Relaxed structures: C2/c SrGa4O7(100) on C2/c SrAl4O7(100)

1 cell of SrGa4O7(100) on 1 of SrAl4O7(100), with [001] along [001]; the film is strained by −2.2% and −3.0% in the plane and +2.5% along its normal. The learned potential PET-MAD placed the film on the substrate, for up to three pairs of terminations. DFT then relaxed up to 6 Å on each side of the interface, with the rest of the substrate held and the rest of the film rigid, and the same atoms of each slab alone.

The interface (24 Al, 24 Ga, 84 O and 12 Sr atoms), relaxed in r2SCAN+rVV10:
144
Lattice="5.5341 0 0 0 9.0115 0 0 0 51.2" pbc="T T F"
O 3.358 8.813 6.69
Sr 4.38 6.594 6.979
O 5.155 2.238 7.658
O 3.278 4.504 7.651
Al 4.396 0.752 7.789
O 0.365 4.993 7.811
Al 2.046 8.602 7.947
Al 4.732 3.768 8.269
O 2.351 6.946 8.295
Al 1.942 5.258 8.433
O 0.226 8.619 8.405
O 2.951 0.815 8.863
O 4.585 3.908 10.104
O 1.818 4.798 10.146
Al 0.209 8.197 10.291
Al 2.981 0.793 10.593
O 5.219 6.613 10.763
O 4.569 0.251 11.04
Al 3.043 3.896 11.041
Al 0.226 4.976 10.957
O 1.743 8.633 11.01
O 2.549 2.282 11.308
Sr 0.548 1.714 12.53
O 0.548 4.277 12.53
O 3.315 4.734 12.53
Sr 3.315 7.298 12.53
O 2.1 0.35 14.017
O 4.867 8.661 14.017
O 4.215 2.335 14.095
Al 3.673 3.968 14.051
Al 0.906 5.043 14.051
O 1.448 6.676 14.095
Al 3.674 0.784 14.635
Al 0.907 8.228 14.635
O 2.083 4.002 14.909
O 4.85 5.009 14.909
O 3.581 0.504 16.402
O 0.814 8.508 16.402
Al 1.991 3.722 16.675
Al 4.758 5.29 16.675
O 1.449 2.171 17.215
O 4.216 6.841 17.215
Al 1.992 0.538 17.259
O 3.564 4.156 17.293
O 0.797 4.856 17.293
Al 4.759 8.474 17.259
O 5.116 0.229 18.78
Sr 5.116 2.792 18.78
Sr 2.349 6.22 18.78
O 2.349 8.783 18.78
O 3.9 4.857 20.249
Al 2.712 0.539 20.302
O 3.247 2.174 20.337
O 1.133 4.155 20.25
O 0.478 6.838 20.336
Al 5.479 8.473 20.302
Al 2.706 3.727 20.872
Al 5.473 5.285 20.871
O 1.128 0.496 21.17
O 3.895 8.517 21.17
O 2.612 4.024 22.634
O 5.378 4.992 22.635
Al 1.05 0.779 22.941
Al 3.818 8.234 22.941
O 0.52 2.327 23.494
Al 1.031 3.967 23.5
Al 3.797 5.047 23.501
O 3.286 6.687 23.494
O 2.62 0.345 23.568
O 5.388 8.668 23.568
O 4.124 4.24 25.011
O 1.358 4.771 25.011
Sr 4.19 1.685 25.063
Sr 1.421 7.326 25.063
O 0.132 0.457 26.62
Ga 1.742 3.961 26.588
Ga 4.508 5.051 26.587
O 2.898 8.553 26.622
O 2.498 2.342 26.695
O 5.265 6.669 26.694
Ga 1.768 0.813 27.324
Ga 4.535 8.198 27.325
O 0.096 3.856 27.489
O 2.863 5.155 27.491
O 1.667 0.642 29.176
O 4.434 8.37 29.177
Ga 0.009 3.698 29.347
Ga 2.775 5.312 29.349
O 4.811 2.176 29.989
O 2.047 6.834 29.992
Ga 0.022 0.555 30.076
O 1.644 4.046 30.058
O 4.41 4.962 30.059
Ga 2.789 8.458 30.075
O 3.138 0.28 31.645
Sr 3.14 2.853 31.645
Sr 0.371 6.158 31.645
O 0.373 8.73 31.646
Ga 0.752 0.552 33.216
O 4.625 4.056 33.203
O 1.86 4.952 33.202
Ga 3.519 8.459 33.217
O 1.463 2.189 33.287
O 4.226 6.821 33.286
Ga 0.719 3.707 33.933
Ga 3.486 5.303 33.933
O 4.654 0.609 34.143
O 1.886 8.402 34.143
O 0.626 3.896 35.788
O 3.392 5.113 35.787
Ga 4.561 0.799 35.998
Ga 1.793 8.21 35.997
O 3.818 2.315 36.644
O 1.049 6.694 36.643
O 0.651 0.444 36.73
Ga 4.527 3.952 36.714
Ga 1.76 5.057 36.714
O 3.42 8.563 36.727
Sr 2.139 1.652 38.285
O 2.14 4.224 38.285
O 4.905 4.785 38.285
Sr 4.907 7.359 38.285
O 2.973 6.761 39.501
Ga 2.36 5.128 39.833
O 3.637 0.502 39.928
Ga 5.203 4.006 39.901
O 0.787 8.649 39.881
O 0.419 2.382 40.089
Ga 2.45 8.206 40.42
Ga 5.239 0.845 40.724
O 3.559 4.095 40.762
O 0.782 5.199 40.843
O 2.522 7.951 42.225
Ga 3.391 3.647 42.543
O 2.815 1.916 42.63
O 5.26 0.45 42.688
Ga 0.619 5.184 42.753
Ga 3.425 0.292 43.153
O 5.053 3.777 43.19
Ga 1.023 8.112 43.371
O 2.118 4.475 43.513
O 5.526 6.7 43.483
Sr 1.042 2.31 44.174
O 2.13 0.065 44.51

The strained slab of C2/c SrGa4O7(100) alone (24 Ga, 42 O and 6 Sr atoms), relaxed in r2SCAN+rVV10:
72
Lattice="5.5341 0 0 0 9.0115 0 0 0 33.6" pbc="T T F"
O 3.162 4.435 7.258
Sr 4.235 2.191 7.588
O 3.159 0.034 8.249
O 5.288 6.82 8.278
Ga 4.261 5.405 8.402
O 0.228 0.731 8.563
Ga 1.863 4.21 8.625
Ga 4.66 8.338 9.011
O 2.471 2.587 9.138
O 0.025 4.057 9.072
Ga 1.885 0.86 9.227
O 2.762 5.57 9.542
O 4.491 8.315 10.917
O 1.711 0.409 11.004
Ga 0.039 3.653 11.039
Ga 2.831 5.318 11.35
O 4.857 2.118 11.672
O 1.648 3.998 11.82
Ga 0.07 0.494 11.869
O 4.496 4.869 11.876
Ga 2.916 8.396 11.934
O 2.299 6.761 12.26
O 3.138 0.28 13.48
Sr 3.14 2.853 13.479
Sr 0.371 6.158 13.48
O 0.373 8.73 13.48
O 4.625 4.056 15.038
O 1.86 4.952 15.037
Ga 0.752 0.552 15.051
O 1.463 2.189 15.121
O 4.226 6.821 15.12
Ga 3.519 8.459 15.052
Ga 0.719 3.707 15.767
Ga 3.486 5.303 15.767
O 4.654 0.609 15.977
O 1.886 8.402 15.978
O 0.626 3.896 17.622
O 3.392 5.113 17.622
Ga 4.561 0.799 17.832
Ga 1.793 8.21 17.832
O 3.818 2.315 18.479
Ga 4.527 3.952 18.548
Ga 1.76 5.057 18.549
O 1.049 6.694 18.478
O 0.651 0.444 18.564
O 3.42 8.563 18.561
Sr 2.139 1.652 20.119
O 2.14 4.224 20.12
O 4.905 4.785 20.12
Sr 4.907 7.359 20.119
O 2.973 6.761 21.335
Ga 5.203 4.006 21.735
Ga 2.36 5.128 21.668
O 0.787 8.649 21.715
O 3.637 0.502 21.762
O 0.419 2.382 21.924
Ga 2.45 8.206 22.254
Ga 5.239 0.845 22.559
O 3.559 4.095 22.596
O 0.782 5.199 22.678
O 2.522 7.951 24.059
Ga 3.391 3.647 24.377
O 5.26 0.45 24.523
O 2.815 1.916 24.464
Ga 0.619 5.184 24.587
Ga 3.425 0.292 24.987
O 5.053 3.777 25.025
Ga 1.023 8.112 25.205
O 2.118 4.475 25.347
O 5.526 6.7 25.318
Sr 1.042 2.31 26.008
O 2.13 0.065 26.345

The interface (24 Al, 24 Ga, 84 O and 12 Sr atoms), relaxed in r2SCAN+rVV10:
144
Lattice="5.5341 0 0 0 9.0115 0 0 0 51.2" pbc="T T F"
O 3.358 8.813 6.564
Sr 4.38 6.594 6.854
O 5.155 2.238 7.532
O 3.278 4.504 7.525
Al 4.396 0.752 7.664
O 0.365 4.993 7.686
Al 2.046 8.602 7.822
Al 4.732 3.768 8.143
O 2.351 6.946 8.17
Al 1.942 5.258 8.308
O 0.226 8.619 8.28
O 2.951 0.815 8.738
O 4.585 3.908 9.979
O 1.818 4.798 10.02
Al 0.209 8.197 10.166
Al 2.981 0.793 10.468
O 5.219 6.613 10.638
Al 0.226 4.976 10.832
O 4.569 0.251 10.915
Al 3.043 3.896 10.916
O 1.743 8.633 10.885
O 2.549 2.282 11.182
Sr 0.548 1.714 12.405
O 0.548 4.277 12.405
O 3.315 4.734 12.405
Sr 3.315 7.298 12.405
O 2.1 0.35 13.892
Al 3.673 3.968 13.926
Al 0.906 5.043 13.926
O 4.867 8.661 13.892
O 4.215 2.335 13.97
O 1.448 6.676 13.97
Al 3.674 0.784 14.51
Al 0.907 8.228 14.51
O 2.083 4.002 14.783
O 4.85 5.009 14.783
O 3.581 0.504 16.277
O 0.814 8.508 16.277
Al 1.991 3.722 16.55
Al 4.758 5.29 16.55
Al 1.992 0.538 17.134
O 1.449 2.171 17.09
O 4.216 6.841 17.09
Al 4.759 8.474 17.134
O 3.564 4.156 17.168
O 0.797 4.856 17.168
O 5.116 0.229 18.655
Sr 5.116 2.792 18.655
Sr 2.349 6.22 18.655
O 2.349 8.783 18.655
O 3.185 2.211 20.079
O 1.099 4.197 20.08
O 0.43 6.871 20.125
Al 2.639 0.554 20.188
Al 5.414 8.52 20.221
O 3.789 5.006 20.599
Al 2.581 3.629 20.805
Al 0.021 5.357 20.798
O 1.07 0.541 21.028
O 3.832 8.589 21.059
O 2.523 3.971 22.542
O 5.431 5.121 22.564
Al 3.666 5.292 22.564
Al 0.885 0.789 22.869
Al 3.688 8.378 22.887
O 0.309 2.387 23.068
O 3.099 6.739 23.189
O 5.339 8.516 23.349
Al 0.949 3.901 23.428
O 2.43 0.353 23.494
O 1.252 4.665 24.939
Sr 1.301 7.32 24.957
O 5.526 0.661 26.481
Ga 1.609 3.903 26.518
O 5.094 6.84 26.668
O 2.607 8.449 26.69
O 2.473 2.455 27.031
Ga 4.351 8.49 27.107
Ga 1.62 0.886 27.203
O 5.487 3.917 27.432
O 2.568 5.304 27.404
Ga 4.425 5.419 27.443
O 4.195 8.454 29.037
O 1.42 0.667 29.125
Ga 5.392 3.546 29.24
Ga 2.415 5.352 29.263
O 4.282 5.116 29.464
Ga 2.568 8.478 29.942
Ga 5.336 0.516 30.012
O 4.644 2.197 30.116
O 1.396 4.077 30.068
O 1.854 6.829 30.091
O 2.811 0.214 31.584
Sr 2.813 2.787 31.583
Sr 0.044 6.092 31.584
O 0.046 8.664 31.584
O 4.298 3.99 33.142
O 1.532 4.887 33.141
Ga 0.425 0.486 33.155
O 1.135 2.123 33.225
O 3.899 6.755 33.224
Ga 3.192 8.393 33.156
Ga 0.391 3.641 33.871
Ga 3.159 5.237 33.871
O 4.327 0.543 34.081
O 1.559 8.336 34.082
O 0.299 3.83 35.726
O 3.065 5.047 35.726
Ga 4.234 0.733 35.936
Ga 1.466 8.145 35.936
O 3.491 2.249 36.583
O 0.722 6.628 36.582
O 0.324 0.378 36.668
Ga 4.2 3.887 36.652
Ga 1.433 4.991 36.652
O 3.093 8.497 36.665
Sr 1.811 1.586 38.223
O 1.813 4.159 38.224
O 4.578 4.72 38.224
Sr 4.58 7.293 38.223
O 3.3 0.381 39.781
O 0.101 2.271 39.829
Ga 4.881 3.884 39.801
Ga 2.115 4.997 39.8
O 2.872 6.608 39.831
O 0.532 8.496 39.782
Ga 4.932 0.743 40.505
Ga 2.164 8.136 40.506
O 3.246 3.825 40.736
O 0.48 5.056 40.735
O 4.87 0.685 42.343
O 2.101 8.195 42.344
Ga 3.125 3.687 42.587
Ga 0.358 5.194 42.586
O 2.383 2.204 43.305
O 4.808 3.879 43.265
O 2.039 5 43.268
O 5.149 6.676 43.304
Ga 2.997 0.503 43.406
Ga 0.23 8.377 43.406
Sr 0.236 2.038 44.439
Sr 3.001 6.845 44.439
O 1.516 8.943 44.626
O 4.283 8.949 44.624

The strained slab of C2/c SrGa4O7(100) alone (24 Ga, 42 O and 6 Sr atoms), relaxed in r2SCAN+rVV10:
72
Lattice="5.5341 0 0 0 9.0115 0 0 0 32" pbc="T T F"
O 2.449 2.038 6.958
O 5.222 6.826 7.166
O 5.314 0.791 7.268
Ga 1.748 3.55 7.32
O 2.549 8.122 7.358
Ga 1.519 0.545 7.561
Ga 4.305 8.367 7.581
O 0.023 3.837 7.845
O 2.687 5.024 7.816
Ga 4.537 5.404 7.845
O 1.481 0.693 9.562
O 4.254 8.319 9.564
Ga 5.394 3.507 9.698
Ga 2.473 5.378 9.671
O 4.335 5.089 9.873
Ga 5.379 0.48 10.412
O 1.478 4.012 10.376
Ga 2.604 8.473 10.373
O 1.876 6.806 10.528
O 4.645 2.16 10.553
O 2.821 0.215 12.022
Sr 2.823 2.788 12.021
Sr 0.054 6.093 12.022
O 0.056 8.665 12.022
Ga 0.436 0.487 13.593
O 4.309 3.991 13.58
O 1.543 4.888 13.579
Ga 3.202 8.394 13.594
O 1.146 2.125 13.663
O 3.909 6.756 13.662
Ga 0.402 3.642 14.309
Ga 3.169 5.238 14.309
O 4.337 0.544 14.519
O 1.569 8.337 14.52
O 0.309 3.831 16.164
O 3.076 5.048 16.164
Ga 4.244 0.734 16.374
Ga 1.476 8.146 16.374
O 3.502 2.25 17.021
O 0.733 6.629 17.02
O 0.334 0.379 17.106
Ga 4.211 3.888 17.09
Ga 1.444 4.993 17.09
O 3.103 8.498 17.103
Sr 1.822 1.587 18.661
O 1.824 4.16 18.662
O 4.589 4.721 18.662
Sr 4.591 7.294 18.661
O 3.311 0.382 20.218
Ga 4.892 3.885 20.239
Ga 2.126 4.998 20.238
O 0.542 8.497 20.22
O 0.112 2.272 20.267
O 2.882 6.609 20.269
Ga 4.942 0.744 20.944
Ga 2.175 8.137 20.944
O 3.256 3.826 21.174
O 0.49 5.057 21.173
O 4.88 0.687 22.782
O 2.112 8.197 22.782
Ga 3.135 3.688 23.025
Ga 0.368 5.195 23.024
O 2.393 2.205 23.743
O 4.818 3.88 23.703
O 2.049 5.001 23.706
O 5.159 6.677 23.742
Ga 3.007 0.504 23.844
Ga 0.24 8.379 23.844
Sr 0.247 2.039 24.877
Sr 3.011 6.846 24.877
O 1.527 8.944 25.064
O 4.293 8.95 25.062
